Relaxed structures from a DFT study of these cases:
- MoF6 adsorbed on Cu2O(100) with 5.6 bridging OH per nm² (a model of copper's native oxide)
- the reaction O-H* + MoF6 → O-MoF5* + HF on Cu2O(100) with 5.6 bridging OH per nm² (a model of copper's native oxide)
- the reaction MoF6 → MoF5* + F* on Cu2O(100) with 5.6 bridging OH per nm² (a model of copper's native oxide)

They can include metastable forms and reference structures, such as a clean host or a free molecule. Learned potentials proposed many of the starting structures, and made any amorphous part.

A slab (Cu64H16O40), relaxed in r2SCAN+rVV10 with the first 56 atoms held:
120
Lattice="11.9648 0 0 0 11.9648 0 0 0 27.5" pbc="T T F"
H 2.984 0.804 6.008
H 8.967 0.816 6.012
H 5.975 3.802 6.002
H 11.955 3.81 6.005
H 2.991 6.791 6.003
H 8.97 6.787 6
H -0.001 9.783 6.015
H 5.982 9.79 6.003
O 5.976 2.989 6.521
O 11.957 2.994 6.521
O 2.989 5.976 6.522
O 8.971 5.975 6.521
O 5.98 8.975 6.521
O 11.962 8.967 6.53
O 2.984 11.954 6.526
O 8.966 11.963 6.525
Cu 1.565 0.014 7.71
Cu 4.402 0.014 7.711
Cu 7.549 0.019 7.712
Cu 10.384 0.017 7.71
Cu 1.411 3.013 7.706
Cu 4.558 3.011 7.706
Cu 7.394 3.013 7.707
Cu 10.54 3.014 7.707
Cu 1.57 6.001 7.706
Cu 4.406 5.999 7.708
Cu 7.552 5.999 7.706
Cu 10.388 6.001 7.708
Cu 1.416 8.988 7.714
Cu 4.563 8.997 7.706
Cu 7.397 8.995 7.708
Cu 10.542 8.988 7.713
O 5.975 0.001 8.656
O 2.984 2.988 8.651
O 8.967 2.99 8.653
O 5.98 5.982 8.652
O 11.962 5.983 8.652
O 2.992 8.972 8.655
O 8.968 8.971 8.656
O 11.957 11.963 8.655
Cu 2.983 1.487 9.714
Cu 5.978 1.505 9.71
Cu 8.969 1.488 9.714
Cu 11.958 1.503 9.708
Cu 2.985 4.491 9.708
Cu 5.98 4.481 9.716
Cu 8.97 4.493 9.71
Cu 11.96 4.482 9.714
Cu 2.989 7.469 9.715
Cu 5.978 7.486 9.708
Cu 8.969 7.469 9.718
Cu 11.961 7.485 9.71
Cu 2.986 10.476 9.71
Cu 5.977 10.464 9.718
Cu 8.969 10.476 9.71
Cu 11.958 10.46 9.715
O 5.978 2.99 10.793
O 11.949 2.99 10.788
O 2.988 5.977 10.79
O 8.974 5.978 10.791
O 0.001 8.97 10.79
O 5.98 8.971 10.79
O 2.986 11.962 10.792
O 8.973 11.962 10.789
Cu 1.472 2.986 11.867
Cu 4.48 2.986 11.861
Cu 7.465 2.987 11.874
Cu 10.462 2.986 11.87
Cu 1.501 5.975 11.869
Cu 4.485 5.981 11.859
Cu 7.485 5.976 11.867
Cu 10.465 5.975 11.867
Cu 1.492 8.968 11.863
Cu 4.493 8.968 11.869
Cu 7.475 8.967 11.86
Cu 10.478 8.967 11.867
Cu 1.499 11.96 11.871
Cu 4.484 11.956 11.86
Cu 7.486 11.96 11.867
Cu 10.463 11.961 11.867
O 2.978 2.984 12.925
O 8.964 2.984 12.935
O 0.001 5.976 12.929
O 5.984 5.984 12.925
O 2.99 8.968 12.927
O 8.977 8.966 12.923
O 5.984 11.954 12.925
O 11.963 11.96 12.93
Cu 3.022 1.412 13.876
Cu 8.967 1.411 13.879
Cu 0.012 1.569 13.875
Cu 5.945 1.564 13.869
Cu 0.013 4.403 13.875
Cu 5.944 4.409 13.868
Cu 3.022 4.557 13.876
Cu 8.967 4.557 13.879
Cu 2.997 7.39 13.865
Cu 8.98 7.398 13.875
Cu 0.013 7.549 13.876
Cu 5.994 7.557 13.872
Cu 0.013 10.387 13.875
Cu 5.994 10.382 13.873
Cu 2.999 10.545 13.866
Cu 8.979 10.535 13.874
O 5.962 2.987 15.049
O 11.954 2.986 15.06
O 2.998 5.977 15.063
O 8.91 5.98 15.053
O 5.95 8.969 15.063
O 11.95 8.968 15.059
O 2.999 11.957 15.064
O 8.912 11.952 15.053
H 0.798 2.986 15.587
H 5.149 2.986 15.567
H 3.824 6.01 15.561
H 9.691 5.969 15.62
H 0.792 8.968 15.588
H 6.753 8.969 15.599
H 3.826 11.925 15.562
H 9.695 11.962 15.616

A slab (Cu64F5H15MoO40, net moment 1.9 μB), relaxed in r2SCAN+rVV10 with the first 56 atoms held:
125
Lattice="11.9648 0 0 0 11.9648 0 0 0 27.5" pbc="T T F"
H 2.984 0.804 6.008
H 8.967 0.816 6.012
H 5.975 3.802 6.002
H 11.955 3.81 6.005
H 2.991 6.791 6.003
H 8.97 6.787 6
H -0.001 9.783 6.015
H 5.982 9.79 6.003
O 5.976 2.989 6.521
O 11.957 2.994 6.521
O 2.989 5.976 6.522
O 8.971 5.975 6.521
O 5.98 8.975 6.521
O 11.962 8.967 6.53
O 2.984 11.954 6.526
O 8.966 11.963 6.525
Cu 1.565 0.014 7.71
Cu 4.402 0.014 7.711
Cu 7.549 0.019 7.712
Cu 10.384 0.017 7.71
Cu 1.411 3.013 7.706
Cu 4.558 3.011 7.706
Cu 7.394 3.013 7.707
Cu 10.54 3.014 7.707
Cu 1.57 6.001 7.706
Cu 4.406 5.999 7.708
Cu 7.552 5.999 7.706
Cu 10.388 6.001 7.708
Cu 1.416 8.988 7.714
Cu 4.563 8.997 7.706
Cu 7.397 8.995 7.708
Cu 10.542 8.988 7.713
O 5.975 0.001 8.656
O 2.984 2.988 8.651
O 8.967 2.99 8.653
O 5.98 5.982 8.652
O 11.962 5.983 8.652
O 2.992 8.972 8.655
O 8.968 8.971 8.656
O 11.957 11.963 8.655
Cu 2.983 1.487 9.714
Cu 5.978 1.505 9.71
Cu 8.969 1.488 9.714
Cu 11.958 1.503 9.708
Cu 2.985 4.491 9.708
Cu 5.98 4.481 9.716
Cu 8.97 4.493 9.71
Cu 11.96 4.482 9.714
Cu 2.989 7.469 9.715
Cu 5.978 7.486 9.708
Cu 8.969 7.469 9.718
Cu 11.961 7.485 9.71
Cu 2.986 10.476 9.71
Cu 5.977 10.464 9.718
Cu 8.969 10.476 9.71
Cu 11.958 10.46 9.715
O 5.991 2.99 10.79
O 11.931 2.989 10.786
O 3.057 5.977 10.779
O 8.919 5.978 10.788
O 5.991 8.97 10.791
O 11.917 8.972 10.79
O 2.997 11.962 10.793
O 8.963 11.962 10.793
Cu 4.488 2.965 11.843
Cu 1.526 5.982 11.79
Cu 10.452 5.982 11.799
Cu 4.485 8.987 11.843
Cu 1.495 0.008 11.853
Cu 10.45 0.008 11.878
Cu 1.466 2.98 11.853
Cu 7.457 3.006 11.894
Cu 10.443 3.003 11.875
Cu 4.514 5.975 11.902
Cu 7.468 5.977 11.911
Cu 7.453 8.949 11.9
Cu 1.452 8.982 11.857
Cu 10.431 8.957 11.883
Cu 4.487 11.949 11.874
Cu 7.482 11.94 11.881
O 0.013 5.99 12.807
O 0 0.025 12.92
O 2.986 2.957 12.893
O 2.976 9.003 12.89
O 5.987 11.925 12.945
O 8.95 3.016 12.956
O 5.993 5.972 12.999
O 8.94 8.949 12.969
Cu 11.931 4.437 13.818
Cu 2.886 4.567 13.778
Cu 2.899 7.378 13.756
Cu 11.917 7.549 13.81
Cu 2.903 1.423 13.894
Cu 8.936 1.448 13.899
Cu 5.856 1.52 13.895
Cu 0.022 1.565 13.913
Cu 5.812 4.406 13.924
Cu 9.176 4.555 13.926
Cu 9.166 7.407 13.935
Cu 5.811 7.524 13.948
Cu 0.014 10.44 13.895
Cu 5.807 10.387 13.93
Cu 2.912 10.539 13.894
Cu 8.936 10.522 13.905
O 2.732 5.978 14.93
O 8.832 0.006 15.033
O 5.596 2.949 15.019
O 11.85 3.02 14.998
O 11.855 8.983 14.974
O 2.722 11.963 15.045
O 9.316 5.978 15.069
O 5.755 8.961 15.085
H 10.18 5.984 15.518
H 0.611 8.848 15.619
H 9.538 0.002 15.689
H 0.573 3.164 15.674
F 0.147 6.038 15.651
H 4.988 8.93 15.669
H 3.359 0.017 15.768
H 6.182 2.969 15.784
F 2 7.992 16.437
F 1.841 4.114 16.623
Mo 1.928 6.043 16.609
F 3.513 6.045 17.608
F 0.882 6.205 18.121

A slab (Cu64F5H15MoO40), relaxed in r2SCAN+rVV10 with the first 56 atoms held:
125
Lattice="11.9648 0 0 0 11.9648 0 0 0 27.5" pbc="T T F"
H 2.984 0.804 6.008
H 8.967 0.816 6.012
H 5.975 3.802 6.002
H 11.955 3.81 6.005
H 2.991 6.791 6.003
H 8.97 6.787 6
H -0.001 9.783 6.015
H 5.982 9.79 6.003
O 5.976 2.989 6.521
O 11.957 2.994 6.521
O 2.989 5.976 6.522
O 8.971 5.975 6.521
O 5.98 8.975 6.521
O 11.962 8.967 6.53
O 2.984 11.954 6.526
O 8.966 11.963 6.525
Cu 1.565 0.014 7.71
Cu 4.402 0.014 7.711
Cu 7.549 0.019 7.712
Cu 10.384 0.017 7.71
Cu 1.411 3.013 7.706
Cu 4.558 3.011 7.706
Cu 7.394 3.013 7.707
Cu 10.54 3.014 7.707
Cu 1.57 6.001 7.706
Cu 4.406 5.999 7.708
Cu 7.552 5.999 7.706
Cu 10.388 6.001 7.708
Cu 1.416 8.988 7.714
Cu 4.563 8.997 7.706
Cu 7.397 8.995 7.708
Cu 10.542 8.988 7.713
O 5.975 0.001 8.656
O 2.984 2.988 8.651
O 8.967 2.99 8.653
O 5.98 5.982 8.652
O 11.962 5.983 8.652
O 2.992 8.972 8.655
O 8.968 8.971 8.656
O 11.957 11.963 8.655
Cu 2.983 1.487 9.714
Cu 5.978 1.505 9.71
Cu 8.969 1.488 9.714
Cu 11.958 1.503 9.708
Cu 2.985 4.491 9.708
Cu 5.98 4.481 9.716
Cu 8.97 4.493 9.71
Cu 11.96 4.482 9.714
Cu 2.989 7.469 9.715
Cu 5.978 7.486 9.708
Cu 8.969 7.469 9.718
Cu 11.961 7.485 9.71
Cu 2.986 10.476 9.71
Cu 5.977 10.464 9.718
Cu 8.969 10.476 9.71
Cu 11.958 10.46 9.715
O 5.983 2.99 10.79
O 11.944 2.989 10.787
O 3.04 5.977 10.782
O 8.924 5.978 10.788
O 5.988 8.97 10.791
O 11.933 8.971 10.792
O 2.994 11.962 10.791
O 8.964 11.962 10.792
Cu 1.518 5.985 11.806
Cu 10.452 5.985 11.806
Cu 1.496 0.008 11.855
Cu 10.452 0.008 11.875
Cu 1.473 2.992 11.863
Cu 4.485 2.977 11.851
Cu 7.456 3.003 11.886
Cu 10.452 3.002 11.87
Cu 4.499 5.977 11.899
Cu 7.466 5.976 11.905
Cu 1.463 8.98 11.868
Cu 4.488 8.983 11.851
Cu 7.457 8.956 11.893
Cu 10.443 8.962 11.879
Cu 7.48 11.949 11.876
Cu 4.483 11.956 11.871
O 0.006 5.994 12.827
O 0.001 0.026 12.918
O 2.989 2.991 12.91
O 8.954 3.011 12.942
O 2.984 8.988 12.906
O 5.982 11.941 12.938
O 5.984 5.97 12.985
O 8.947 8.964 12.958
Cu 11.918 4.432 13.825
Cu 2.894 4.603 13.796
Cu 2.906 7.364 13.773
Cu 11.901 7.559 13.822
Cu 2.916 1.44 13.887
Cu 8.93 1.448 13.895
Cu 5.879 1.536 13.894
Cu 0.005 1.568 13.909
Cu 5.845 4.409 13.925
Cu 9.142 4.556 13.911
Cu 9.131 7.414 13.921
Cu 5.873 7.528 13.936
Cu 5.868 10.395 13.917
Cu 11.957 10.443 13.896
Cu 2.93 10.536 13.891
Cu 8.927 10.534 13.902
O 2.752 0.006 15.031
O 8.817 0.012 15.038
O 5.656 2.96 15.035
O 11.825 3.016 15.005
O 2.737 5.991 14.981
O 11.82 8.991 14.986
O 9.251 5.981 15.058
O 5.876 8.966 15.072
H 10.1 5.987 15.529
F 0.16 6.038 15.645
H 0.566 8.871 15.641
H 3.399 0.029 15.745
H 9.529 0.008 15.689
H 0.549 3.144 15.681
H 5.136 8.941 15.691
H 6.282 2.975 15.768
F 1.934 7.975 16.523
Mo 1.897 6.038 16.636
F 1.815 4.119 16.664
F 3.48 6.04 17.625
F 0.792 6.158 18.112

A slab (Cu64H16O40), relaxed in r2SCAN+rVV10 with the first 56 atoms held:
120
Lattice="11.9648 0 0 0 11.9648 0 0 0 27.5" pbc="T T F"
H 2.984 0.804 6.008
H 8.967 0.816 6.012
H 5.975 3.802 6.002
H 11.955 3.81 6.005
H 2.991 6.791 6.003
H 8.97 6.787 6
H -0.001 9.783 6.015
H 5.982 9.79 6.003
O 5.976 2.989 6.521
O 11.957 2.994 6.521
O 2.989 5.976 6.522
O 8.971 5.975 6.521
O 5.98 8.975 6.521
O 11.962 8.967 6.53
O 2.984 11.954 6.526
O 8.966 11.963 6.525
Cu 1.565 0.014 7.71
Cu 4.402 0.014 7.711
Cu 7.549 0.019 7.712
Cu 10.384 0.017 7.71
Cu 1.411 3.013 7.706
Cu 4.558 3.011 7.706
Cu 7.394 3.013 7.707
Cu 10.54 3.014 7.707
Cu 1.57 6.001 7.706
Cu 4.406 5.999 7.708
Cu 7.552 5.999 7.706
Cu 10.388 6.001 7.708
Cu 1.416 8.988 7.714
Cu 4.563 8.997 7.706
Cu 7.397 8.995 7.708
Cu 10.542 8.988 7.713
O 5.975 0.001 8.656
O 2.984 2.988 8.651
O 8.967 2.99 8.653
O 5.98 5.982 8.652
O 11.962 5.983 8.652
O 2.992 8.972 8.655
O 8.968 8.971 8.656
O 11.957 11.963 8.655
Cu 2.983 1.487 9.714
Cu 5.978 1.505 9.71
Cu 8.969 1.488 9.714
Cu 11.958 1.503 9.708
Cu 2.985 4.491 9.708
Cu 5.98 4.481 9.716
Cu 8.97 4.493 9.71
Cu 11.96 4.482 9.714
Cu 2.989 7.469 9.715
Cu 5.978 7.486 9.708
Cu 8.969 7.469 9.718
Cu 11.961 7.485 9.71
Cu 2.986 10.476 9.71
Cu 5.977 10.464 9.718
Cu 8.969 10.476 9.71
Cu 11.958 10.46 9.715
O 5.979 2.99 10.791
O 11.958 2.99 10.786
O 2.993 5.977 10.789
O 8.973 5.978 10.792
O 5.973 8.971 10.791
O 11.947 8.97 10.794
O 2.988 11.962 10.792
O 8.975 11.962 10.789
Cu 4.484 -0.001 11.86
Cu 1.486 2.986 11.857
Cu 4.488 2.989 11.866
Cu 7.474 2.985 11.862
Cu 10.473 2.99 11.867
Cu 1.504 5.977 11.866
Cu 4.487 5.971 11.86
Cu 7.482 5.973 11.865
Cu 10.464 5.979 11.869
Cu 1.474 8.968 11.869
Cu 4.479 8.963 11.864
Cu 7.462 8.969 11.868
Cu 10.457 8.963 11.873
Cu 1.501 11.958 11.871
Cu 7.487 11.961 11.867
Cu 10.465 11.958 11.865
O 5.985 0 12.925
O 2.984 2.985 12.922
O 8.974 2.984 12.927
O 0.004 5.981 12.928
O 5.983 5.968 12.929
O 2.977 8.964 12.931
O 8.956 8.967 12.935
O 0.001 11.961 12.93
Cu 3.003 1.408 13.862
Cu 8.996 1.416 13.877
Cu 0.006 1.571 13.874
Cu 5.99 1.571 13.874
Cu 0.019 4.409 13.875
Cu 6.001 4.395 13.875
Cu 2.988 4.56 13.866
Cu 8.961 4.552 13.878
Cu 3.014 7.394 13.883
Cu 8.939 7.394 13.88
Cu 5.981 7.544 13.87
Cu 0.006 7.552 13.875
Cu 5.971 10.392 13.872
Cu 11.959 10.388 13.873
Cu 3.028 10.537 13.879
Cu 8.978 10.54 13.88
O 6.023 8.967 15.046
O 5.956 2.982 15.067
O 11.949 2.989 15.058
O 2.995 5.97 15.064
O 8.884 5.971 15.055
O 11.927 8.97 15.059
O 3.004 11.961 15.059
O 8.946 11.963 15.056
H 3.827 0.03 15.563
H 0.791 2.983 15.588
H 6.762 2.978 15.597
H 3.819 5.937 15.566
H 9.663 5.986 15.624
H 0.765 8.976 15.594
H 5.234 8.962 15.6
H 9.738 11.952 15.606

A slab (Cu64F6H16MoO40), relaxed in r2SCAN+rVV10 with the first 56 atoms held:
127
Lattice="11.9648 0 0 0 11.9648 0 0 0 27.5" pbc="T T F"
H 2.984 0.804 6.008
H 8.967 0.816 6.012
H 5.975 3.802 6.002
H 11.955 3.81 6.005
H 2.991 6.791 6.003
H 8.97 6.787 6
H 5.982 9.79 6.003
H 11.963 9.783 6.015
O 5.976 2.989 6.521
O 11.957 2.994 6.521
O 2.989 5.976 6.522
O 8.971 5.975 6.521
O 5.98 8.975 6.521
O 11.962 8.967 6.53
O 2.984 11.954 6.526
O 8.966 11.963 6.525
Cu 1.565 0.014 7.71
Cu 4.402 0.014 7.711
Cu 7.549 0.019 7.711
Cu 10.384 0.017 7.71
Cu 1.411 3.013 7.706
Cu 4.558 3.011 7.706
Cu 7.394 3.013 7.707
Cu 10.54 3.014 7.707
Cu 1.57 6.001 7.706
Cu 4.406 5.999 7.708
Cu 7.552 5.999 7.706
Cu 10.388 6.001 7.708
Cu 1.416 8.988 7.714
Cu 4.563 8.997 7.706
Cu 7.397 8.995 7.708
Cu 10.542 8.988 7.713
O 5.975 0.001 8.656
O 2.984 2.989 8.651
O 8.967 2.991 8.653
O 5.98 5.982 8.652
O 11.962 5.983 8.652
O 2.992 8.972 8.655
O 8.968 8.971 8.656
O 11.957 11.963 8.655
Cu 2.983 1.487 9.713
Cu 5.978 1.505 9.71
Cu 8.969 1.488 9.714
Cu 11.959 1.503 9.708
Cu 2.985 4.491 9.708
Cu 5.98 4.481 9.716
Cu 8.97 4.493 9.71
Cu 11.96 4.482 9.714
Cu 2.989 7.469 9.715
Cu 5.978 7.486 9.708
Cu 8.969 7.469 9.718
Cu 11.961 7.485 9.71
Cu 2.986 10.476 9.71
Cu 5.977 10.463 9.717
Cu 8.969 10.476 9.71
Cu 11.958 10.46 9.715
O 2.88 -0.001 10.787
O 6 2.991 10.793
O 11.963 2.99 10.781
O 2.9 5.975 10.792
O 9.001 5.977 10.791
O 6.097 8.97 10.77
O 11.959 8.97 10.8
O 8.988 11.963 10.794
Cu 4.408 0.017 11.806
Cu 7.461 0.008 11.822
Cu 4.487 2.992 11.844
Cu 4.427 5.96 11.82
Cu 7.48 5.961 11.824
Cu 1.536 8.965 11.813
Cu 4.567 8.96 11.769
Cu 1.48 2.992 11.865
Cu 7.505 2.983 11.861
Cu 10.499 2.966 11.877
Cu 1.424 6.009 11.905
Cu 10.44 6.048 11.933
Cu 7.57 8.979 11.872
Cu 10.481 8.981 11.892
Cu 1.408 11.922 11.9
Cu 10.434 11.896 11.928
O 5.927 0.062 12.835
O 5.956 5.928 12.847
O 3.081 8.947 12.817
O 2.985 2.994 12.911
O 9.012 2.956 12.935
O 11.913 6.083 13.026
O 9.024 8.998 13
O 11.904 11.855 13.023
Cu 5.879 1.6 13.848
Cu 3.13 7.404 13.837
Cu 8.706 7.388 13.848
Cu 5.911 7.514 13.782
Cu 5.89 10.44 13.773
Cu 3.113 10.505 13.816
Cu 3.044 1.428 13.864
Cu 8.666 1.442 13.905
Cu 0.068 1.508 13.872
Cu 5.908 4.391 13.854
Cu 0.056 4.466 13.88
Cu 8.787 4.512 13.873
Cu 3.05 4.553 13.876
Cu 8.603 10.578 13.882
Cu 0.47 7.569 13.969
Cu 0.475 10.354 13.959
O 5.791 8.978 14.896
O 8.19 0.052 14.999
O 0.04 2.985 14.972
O 8.474 5.938 14.983
O 3.08 5.985 15.032
O 1.168 8.956 14.963
O 3.056 11.939 14.993
O 5.765 2.997 15.06
F 10.492 10.237 15.265
H 6.552 8.989 15.498
H 0.788 2.988 15.581
H 3.86 5.968 15.6
H 3.811 11.946 15.592
H 6.517 2.985 15.664
H 9.141 6.024 15.677
H 8.71 11.955 15.814
H 0.87 8.997 15.887
F 10.512 7.712 15.985
F 8.325 9.062 16.092
Mo 10.056 9.3 16.894
F 11.876 9.432 17.398
F 9.54 10.973 17.538
F 9.555 8.549 18.501

A slab (Cu64F6H16MoO40), relaxed in r2SCAN+rVV10 with the first 56 atoms held:
127
Lattice="11.9648 0 0 0 11.9648 0 0 0 27.5" pbc="T T F"
H 2.984 0.804 6.008
H 8.967 0.816 6.012
H 5.975 3.802 6.002
H 11.955 3.81 6.005
H 2.991 6.791 6.003
H 8.97 6.787 6
H 5.982 9.79 6.003
H 11.963 9.783 6.015
O 5.976 2.989 6.521
O 11.957 2.994 6.521
O 2.989 5.976 6.522
O 8.971 5.975 6.521
O 5.98 8.975 6.521
O 11.962 8.967 6.53
O 2.984 11.954 6.526
O 8.966 11.963 6.525
Cu 1.565 0.014 7.71
Cu 4.402 0.014 7.711
Cu 7.549 0.019 7.711
Cu 10.384 0.017 7.71
Cu 1.411 3.013 7.706
Cu 4.558 3.011 7.706
Cu 7.394 3.013 7.707
Cu 10.54 3.014 7.707
Cu 1.57 6.001 7.706
Cu 4.406 5.999 7.708
Cu 7.552 5.999 7.706
Cu 10.388 6.001 7.708
Cu 1.416 8.988 7.714
Cu 4.563 8.997 7.706
Cu 7.397 8.995 7.708
Cu 10.542 8.988 7.713
O 5.975 0.001 8.656
O 2.984 2.989 8.651
O 8.967 2.991 8.653
O 5.98 5.982 8.652
O 11.962 5.983 8.652
O 2.992 8.972 8.655
O 8.968 8.971 8.656
O 11.957 11.963 8.655
Cu 2.983 1.487 9.713
Cu 5.978 1.505 9.71
Cu 8.969 1.488 9.714
Cu 11.959 1.503 9.708
Cu 2.985 4.491 9.708
Cu 5.98 4.481 9.716
Cu 8.97 4.493 9.71
Cu 11.96 4.482 9.714
Cu 2.989 7.469 9.715
Cu 5.978 7.486 9.708
Cu 8.969 7.469 9.718
Cu 11.961 7.485 9.71
Cu 2.986 10.476 9.71
Cu 5.977 10.463 9.717
Cu 8.969 10.476 9.71
Cu 11.958 10.46 9.715
O 8.981 0 10.795
O 6.004 2.991 10.795
O 11.955 2.99 10.782
O 2.903 5.975 10.794
O 9.007 5.976 10.791
O 0.018 8.969 10.798
O 6.068 8.97 10.767
O 2.884 11.964 10.787
Cu 4.404 0.017 11.816
Cu 7.456 0.006 11.829
Cu 4.489 2.994 11.843
Cu 4.429 5.958 11.824
Cu 7.483 5.967 11.823
Cu 1.547 8.96 11.83
Cu 4.554 8.964 11.785
Cu 7.553 8.984 11.845
Cu 1.471 2.992 11.864
Cu 7.505 2.981 11.87
Cu 10.488 2.964 11.877
Cu 1.432 6.016 11.913
Cu 10.45 6.058 11.932
Cu 10.487 8.989 11.863
Cu 1.412 11.924 11.897
Cu 10.435 11.892 11.92
O 5.921 0.057 12.844
O 5.958 5.934 12.848
O 2.981 2.999 12.904
O 9.009 2.953 12.948
O 3.084 8.95 12.852
O 9.016 9.021 12.948
O 11.921 6.097 13.031
O 11.908 11.842 13.013
Cu 8.72 7.422 13.82
Cu 5.915 7.512 13.796
Cu 5.884 10.441 13.793
Cu 3.115 10.509 13.846
Cu 3.043 1.442 13.871
Cu 8.674 1.435 13.916
Cu 0.015 1.493 13.87
Cu 5.896 1.598 13.853
Cu 5.923 4.398 13.855
Cu 3.056 4.545 13.884
Cu 8.837 4.524 13.873
Cu 11.96 4.477 13.882
Cu 3.126 7.404 13.864
Cu 8.6 10.584 13.864
Cu 0.475 7.573 13.998
Cu 0.483 10.345 13.956
O 11.902 2.981 14.95
O 5.798 8.975 14.907
O 8.167 0.043 14.99
O 3.082 5.973 15.042
O 8.534 5.969 14.954
O 1.185 8.963 14.982
O 3.058 11.958 15.001
O 5.784 3.002 15.056
F 10.465 10.137 15.175
H 6.57 8.988 15.5
H 3.805 0.008 15.612
H 0.632 2.981 15.618
H 3.852 5.955 15.623
H 9.217 6.105 15.628
H 6.53 2.989 15.669
H 8.655 11.906 15.825
H 0.856 9.022 15.896
F 10.554 7.661 16.01
F 8.292 9.025 16.086
Mo 10.042 9.304 16.872
F 11.866 9.548 17.367
F 9.455 11.046 17.357
F 9.651 8.602 18.52

A slab (Cu64H16O40), relaxed in r2SCAN+rVV10 with the first 56 atoms held:
120
Lattice="11.9648 0 0 0 11.9648 0 0 0 27.5" pbc="T T F"
H 2.984 0.804 6.008
H 8.967 0.816 6.012
H 5.975 3.802 6.002
H 11.955 3.81 6.005
H 2.991 6.791 6.003
H 8.97 6.787 6
H 5.982 9.79 6.003
H 11.963 9.783 6.015
O 5.976 2.989 6.521
O 11.957 2.994 6.521
O 2.989 5.976 6.522
O 8.971 5.975 6.521
O 5.98 8.975 6.521
O 11.962 8.967 6.53
O 2.984 11.954 6.526
O 8.966 11.963 6.525
Cu 1.565 0.014 7.71
Cu 4.402 0.014 7.711
Cu 7.549 0.019 7.711
Cu 10.384 0.017 7.71
Cu 1.411 3.013 7.706
Cu 4.558 3.011 7.706
Cu 7.394 3.013 7.707
Cu 10.54 3.014 7.707
Cu 1.57 6.001 7.706
Cu 4.406 5.999 7.708
Cu 7.552 5.999 7.706
Cu 10.388 6.001 7.708
Cu 1.416 8.988 7.714
Cu 4.563 8.997 7.706
Cu 7.397 8.995 7.708
Cu 10.542 8.988 7.713
O 5.975 0.001 8.656
O 2.984 2.989 8.651
O 8.967 2.991 8.653
O 5.98 5.982 8.652
O 11.962 5.983 8.652
O 2.992 8.972 8.655
O 8.968 8.971 8.656
O 11.957 11.963 8.655
Cu 2.983 1.487 9.713
Cu 5.978 1.505 9.71
Cu 8.969 1.488 9.714
Cu 11.959 1.503 9.708
Cu 2.985 4.491 9.708
Cu 5.98 4.481 9.716
Cu 8.97 4.493 9.71
Cu 11.96 4.482 9.714
Cu 2.989 7.469 9.715
Cu 5.978 7.486 9.708
Cu 8.969 7.469 9.718
Cu 11.961 7.485 9.71
Cu 2.986 10.476 9.71
Cu 5.977 10.463 9.717
Cu 8.969 10.476 9.71
Cu 11.958 10.46 9.715
O 5.982 2.99 10.789
O 11.961 2.99 10.788
O 2.991 5.977 10.787
O 8.973 5.978 10.794
O 5.971 8.97 10.791
O 11.96 8.97 10.794
O 2.989 11.962 10.789
O 8.972 11.962 10.792
Cu 1.491 2.985 11.859
Cu 4.493 2.987 11.864
Cu 7.474 2.986 11.862
Cu 10.473 2.986 11.867
Cu 1.504 5.975 11.866
Cu 4.481 5.976 11.864
Cu 7.483 5.978 11.868
Cu 10.469 5.973 11.862
Cu 1.485 8.968 11.87
Cu 4.48 8.968 11.868
Cu 7.46 8.968 11.87
Cu 10.465 8.967 11.867
Cu 1.502 11.961 11.867
Cu 4.481 11.958 11.865
Cu 7.484 11.958 11.87
Cu 10.467 11.961 11.863
O 0.002 0 12.927
O 2.993 2.983 12.921
O 8.972 2.985 12.926
O 0.004 5.971 12.927
O 5.982 5.979 12.927
O 2.983 8.967 12.933
O 8.963 8.967 12.932
O 5.982 11.957 12.928
Cu 2.997 1.416 13.874
Cu 8.989 1.408 13.866
Cu 0.012 1.573 13.874
Cu 5.995 1.565 13.874
Cu 0.018 4.398 13.874
Cu 5.999 4.406 13.874
Cu 2.996 4.551 13.873
Cu 8.987 4.561 13.867
Cu 2.987 7.394 13.878
Cu 9.014 7.395 13.882
Cu 11.946 7.546 13.87
Cu 5.992 7.55 13.875
Cu 5.99 10.386 13.875
Cu 11.943 10.39 13.872
Cu 2.985 10.539 13.879
Cu 9.012 10.542 13.88
O 0.027 8.968 15.048
O 5.97 2.986 15.056
O 11.937 2.986 15.066
O 2.933 5.97 15.051
O 8.995 5.972 15.065
O 5.962 8.968 15.059
O 2.928 11.963 15.053
O 8.988 11.963 15.065
H 9.809 0.033 15.571
H 0.778 2.983 15.598
H 6.778 2.985 15.583
H 9.82 5.936 15.563
H 3.717 5.979 15.615
H 6.766 8.969 15.592
H 11.202 8.965 15.602
H 3.708 11.953 15.621
